Relaxed structures from a DFT study of gaseous Hdmamp; name: 1-dimethylamino-2-methyl-2-propanol

They can include metastable forms and fragments. An ion may have rearranged or come apart. Learned potentials proposed many of the starting structures.

The neutral form of the molecule with SMILES CN(C)CC(C)(C)O (6 C, 15 H, 1 N and 1 O atoms, singlet), relaxed in ωB97X-D3(BJ):
23
pbc="F F F"
C 1.586 -1.555 -0.321
N 1.228 -0.25 0.216
C 2.41 0.58 0.403
C 0.173 0.42 -0.551
C -1.172 0.399 0.202
C -1.751 -1.016 0.305
C -2.164 1.341 -0.473
O -0.942 0.911 1.516
H 0.692 -2.183 -0.433
H 2.275 -2.067 0.369
H 2.082 -1.482 -1.312
H 2.129 1.531 0.88
H 2.932 0.807 -0.551
H 3.123 0.065 1.066
H 0.448 1.476 -0.696
H 0.059 -0.025 -1.557
H -1.926 -1.456 -0.691
H -1.068 -1.674 0.864
H -2.708 -0.986 0.848
H -3.11 1.36 0.09
H -1.761 2.364 -0.502
H -2.377 1.014 -1.503
H -0.161 0.427 1.829

The cation of the molecule with SMILES CN(C)CC(C)(C)O (6 C, 15 H, 1 N and 1 O atoms, charge +1, doublet), relaxed in ωB97X-D3(BJ):
23
pbc="F F F"
C 1.586 -1.639 -0.535
N 1.36 -0.235 -0.29
C 2.323 0.511 0.486
C 0.192 0.442 -0.803
C -1.01 0.412 0.193
C -1.508 -1.008 0.461
C -2.112 1.288 -0.404
O -0.48 0.989 1.383
H 0.761 -2.071 -1.11
H 1.701 -2.161 0.43
H 2.536 -1.749 -1.089
H 1.781 1.005 1.31
H 2.759 1.298 -0.154
H 3.109 -0.153 0.863
H 0.461 1.494 -0.975
H -0.105 -0.035 -1.748
H -1.822 -1.511 -0.467
H -0.744 -1.617 0.967
H -2.384 -0.967 1.125
H -2.968 1.323 0.289
H -1.756 2.316 -0.565
H -2.477 0.879 -1.359
H -1.203 1.189 1.993

The neutral form of the molecule with SMILES C[C](C)O (3 C, 7 H and 1 O atoms, doublet), relaxed in ωB97X-D3(BJ):
11
pbc="F F F"
C -0.94 -1.057 -0.072
C -0.27 0.239 0.225
C 1.217 0.367 0.163
O -1.003 1.319 -0.22
H -1.993 -1.021 0.217
H -0.9 -1.295 -1.147
H -0.455 -1.873 0.469
H 1.561 1.294 0.635
H 1.582 0.371 -0.877
H 1.696 -0.467 0.68
H -0.495 2.124 -0.074

The anion of the molecule with SMILES C[C](C)O (3 C, 7 H and 1 O atoms, charge -1, singlet), relaxed in ωB97X-D3(BJ):
11
pbc="F F F"
C 1.267 0.159 -0.002
C -0.061 0.294 0.697
C -0.993 -0.778 0.195
O -0.625 1.573 0.306
H 1.968 0.948 0.286
H 1.738 -0.81 0.205
H 1.142 0.231 -1.126
H -0.609 -1.783 0.408
H -1.125 -0.706 -0.928
H -1.993 -0.695 0.633
H -0.708 1.566 -0.675

The neutral form of the molecule with SMILES [CH2]C(C)(C)O (4 C, 9 H and 1 O atoms, doublet), relaxed in ωB97X-D3(BJ):
14
pbc="F F F"
C 0.425 1.434 0.336
C 0.041 0.093 -0.216
C -1.457 -0.171 -0.015
C 0.877 -1.026 0.416
O 0.223 0.09 -1.646
H 0.904 1.53 1.314
H 0.071 2.335 -0.174
H -2.048 0.627 -0.488
H -1.73 -1.131 -0.482
H -1.706 -0.211 1.056
H 0.717 -1.069 1.505
H 0.598 -1.997 -0.021
H 1.952 -0.859 0.236
H 1.134 0.356 -1.821

The cation of the molecule with SMILES [CH2]C(C)(C)O (4 C, 9 H and 1 O atoms, charge +1, singlet), relaxed in ωB97X-D3(BJ):
14
pbc="F F F"
C -0.325 0.869 -0.307
C 0.724 -0.16 -0.502
C -1.521 0.432 0.547
C 1.109 -1.127 0.537
O 1.369 -0.24 -1.603
H 0.219 1.693 0.203
H -0.64 1.269 -1.286
H -2.22 1.274 0.636
H -2.058 -0.408 0.082
H -1.216 0.144 1.563
H 1.155 -0.634 1.52
H 0.291 -1.87 0.602
H 2.048 -1.638 0.29
H 1.067 0.396 -2.283

The anion of the molecule with SMILES [CH2]C(C)(C)O (4 C, 9 H and 1 O atoms, charge -1, singlet), relaxed in ωB97X-D3(BJ):
14
pbc="F F F"
C 0.545 1.46 0.131
C 0.094 0.074 -0.237
C -1.422 -0.138 -0.102
C 0.84 -1.037 0.52
O 0.391 -0.174 -1.674
H 1.349 1.48 0.89
H -0.281 2.129 0.438
H -1.952 0.674 -0.628
H -1.734 -1.099 -0.551
H -1.727 -0.124 0.959
H 0.565 -1.036 1.589
H 0.615 -2.033 0.095
H 1.927 -0.869 0.439
H 0.79 0.692 -1.867

The neutral form of the molecule with SMILES C[C](C)CN(C)C (6 C, 14 H and 1 N atoms, doublet), relaxed in ωB97X-D3(BJ):
21
pbc="F F F"
C 0.82 2.195 -1.029
C 0.815 0.853 -0.37
C 2.114 0.144 -0.155
C -0.37 0.466 0.467
N -0.59 -0.976 0.535
C -0.934 -1.524 -0.766
C -1.594 -1.313 1.528
H 1.523 2.226 -1.878
H 1.141 2.995 -0.327
H -0.18 2.476 -1.396
H 1.952 -0.909 0.121
H 2.693 0.611 0.67
H 2.753 0.189 -1.053
H -1.277 0.994 0.092
H -0.22 0.822 1.508
H -0.144 -1.284 -1.494
H -1.894 -1.119 -1.157
H -1.024 -2.619 -0.7
H -1.287 -0.939 2.517
H -2.593 -0.882 1.292
H -1.703 -2.406 1.594

The cation of the molecule with SMILES C[C](C)CN(C)C (6 C, 14 H and 1 N atoms, charge +1, singlet), relaxed in ωB97X-D3(BJ):
21
pbc="F F F"
C 1.481 0.902 0.926
C 0.806 -0.001 -0.086
C 1.221 0.272 -1.516
C 0.343 -1.355 0.312
N -0.676 -0.286 0.146
C -1.605 -0.364 -1.006
C -1.353 0.245 1.353
H 1.297 0.614 1.968
H 1.181 1.95 0.778
H 2.566 0.84 0.76
H 0.849 -0.468 -2.235
H 0.905 1.278 -1.831
H 2.319 0.241 -1.559
H 0.286 -2.148 -0.437
H 0.477 -1.689 1.344
H -1.127 -0.86 -1.855
H -2.486 -0.941 -0.697
H -1.903 0.654 -1.289
H -0.694 0.187 2.222
H -1.638 1.289 1.168
H -2.249 -0.362 1.537

The anion of the molecule with SMILES C[C](C)CN(C)C (6 C, 14 H and 1 N atoms, charge -1, singlet), relaxed in ωB97X-D3(BJ):
21
pbc="F F F"
C 0.202 2.363 -0.873
C 0.467 0.875 -0.804
C 1.95 0.632 -0.619
C -0.286 0.308 0.366
N -0.295 -1.169 0.465
C -0.916 -1.781 -0.691
C -0.916 -1.618 1.686
H 0.729 2.844 -1.72
H 0.545 2.923 0.055
H -0.874 2.599 -0.991
H 2.193 -0.443 -0.542
H 2.354 1.111 0.329
H 2.55 1.047 -1.453
H -1.344 0.676 0.355
H 0.143 0.658 1.356
H -0.464 -1.333 -1.589
H -2.017 -1.586 -0.732
H -0.763 -2.876 -0.675
H -0.406 -1.171 2.556
H -1.999 -1.339 1.75
H -0.852 -2.718 1.772

The neutral form of the molecule with SMILES CN(C)[CH]C(C)(C)O (6 C, 14 H, 1 N and 1 O atoms, doublet), relaxed in ωB97X-D3(BJ):
22
pbc="F F F"
C 2.178 0.173 -1.54
N 1.262 -0.105 -0.45
C 1.918 -0.135 0.849
C -0.011 0.436 -0.568
C -1.129 0.096 0.388
C -1.272 -1.411 0.628
C -2.44 0.666 -0.17
O -0.898 0.671 1.698
H 3.025 -0.529 -1.501
H 1.665 0.043 -2.504
H 2.58 1.205 -1.493
H 2.735 -0.873 0.828
H 1.207 -0.403 1.637
H 2.349 0.855 1.104
H -0.298 0.653 -1.601
H -2.078 -1.599 1.356
H -1.516 -1.925 -0.313
H -0.341 -1.841 1.022
H -3.254 0.492 0.549
H -2.706 0.193 -1.128
H -2.348 1.752 -0.337
H -0.627 1.586 1.548

The cation of the molecule with SMILES CN(C)[CH]C(C)(C)O (6 C, 14 H, 1 N and 1 O atoms, charge +1, singlet), relaxed in ωB97X-D3(BJ):
22
pbc="F F F"
C 1.708 0.382 -2.11
N 1.134 0.132 -0.773
C 2.148 -0.212 0.246
C -0.128 0.226 -0.582
C -0.926 0.036 0.688
C -1.364 -1.44 0.73
C -2.135 0.978 0.625
O -0.089 0.367 1.784
H 2.182 -0.542 -2.469
H 0.923 0.7 -2.806
H 2.468 1.17 -2.018
H 2.875 -0.881 -0.232
H 1.682 -0.687 1.11
H 2.65 0.713 0.561
H -0.719 0.446 -1.478
H -2.006 -1.591 1.612
H -1.947 -1.719 -0.16
H -0.493 -2.106 0.814
H -2.738 0.85 1.537
H -2.783 0.749 -0.235
H -1.813 2.029 0.568
H -0.627 0.4 2.586

The anion of the molecule with SMILES CN(C)[CH]C(C)(C)O (6 C, 14 H, 1 N and 1 O atoms, charge -1, singlet), relaxed in ωB97X-D3(BJ):
22
pbc="F F F"
C 2.183 -0.021 1.056
N 1.155 -0.461 0.136
C 1.767 -1.183 -0.965
C 0.274 0.659 -0.323
C -1.151 0.364 0.104
C -1.803 -0.738 -0.749
C -2.006 1.628 0.061
O -1.238 -0.117 1.502
H 2.829 -0.865 1.367
H 2.846 0.758 0.602
H 1.725 0.418 1.957
H 2.312 -2.077 -0.596
H 2.478 -0.543 -1.538
H 0.991 -1.509 -1.67
H 0.596 1.569 0.222
H -1.854 -0.427 -1.804
H -1.198 -1.658 -0.69
H -2.82 -0.973 -0.381
H -3.029 1.42 0.421
H -1.562 2.403 0.708
H -2.055 2.018 -0.968
H -0.439 -0.667 1.548
